Relaxed crystal structures

BaSnO3 (R-3), relaxed in r2SCAN:
{"group": "R-3", "cell": {"a": 5.693, "c": 17.328}, "sites": [["Ba", "6c", 0, 0, 0.3714], ["Sn", "6c", 0, 0, 0.1611], ["O", "18f", 0.3238, 0.073, 0.2359]]}

BaTiTeO6 (P312), relaxed in r2SCAN:
{"group": "P312", "cell": {"a": 5.228, "c": 5.746}, "sites": [["Ba", "1a", 0, 0, 0], ["Ti", "1d", "1/3", "2/3", 0.5], ["Te", "1f", "2/3", "1/3", 0.5], ["O", "6l", 0.3941, 0.0062, 0.3099]]}

Ba4TiTe2O12 (R-3m), relaxed in r2SCAN:
{"group": "R-3m", "cell": {"a": 5.711, "c": 28.195}, "sites": [["Ba", "6c", 0, 0, 0.1365], ["Ba", "6c", 0, 0, 0.2891], ["Ti", "3a", 0, 0, 0], ["Te", "6c", 0, 0, 0.4173], ["O", "18h", 0.1684, -0.1684, 0.0397], ["O", "18h", 0.4956, -0.4956, 0.1175]]}

Ba4SnO6 (R-3c), relaxed in HSEsol:
{"group": "R-3c", "cell": {"a": 10.238, "c": 12.685}, "sites": [["Ba", "18e", 0.3634, 0, 0.25], ["Ba", "6a", 0, 0, 0.25], ["Sn", "6b", 0, 0, 0], ["O", "36f", 0.1777, 0.0225, 0.0959]]}

BaTeO4 (Pbcn), relaxed in r2SCAN:
{"group": "Pbcn", "cell": {"a": 5.981, "b": 13.648, "c": 5.055}, "sites": [["Ba", "4c", 0, 0.336, 0.25], ["Te", "4c", 0, 0.0669, 0.25], ["O", "8d", 0.1739, 0.0405, 0.5729], ["O", "8d", 0.2067, 0.1601, 0.1446]]}

Ba4TiTe2O12 (R-3m), relaxed in r2SCAN:
{"group": "R-3m", "cell": {"a": 5.905, "c": 30.101}, "sites": [["Ba", "6c", 0, 0, 0.1169], ["Ba", "6c", 0, 0, 0.2953], ["Ti", "3b", 0, 0, 0.5], ["Te", "6c", 0, 0, 0.4112], ["O", "18h", 0.1766, -0.1766, 0.0466], ["O", "18h", 0.4792, -0.4792, 0.1239]]}

BaTiTeO6 (P-31c), relaxed in r2SCAN:
{"group": "P-31c", "cell": {"a": 5.228, "c": 11.493}, "sites": [["Ba", "2b", 0, 0, 0], ["Ti", "2c", "1/3", "2/3", 0.25], ["Te", "2d", "2/3", "1/3", 0.25], ["O", "12i", 0.3941, 0.0063, 0.1549]]}
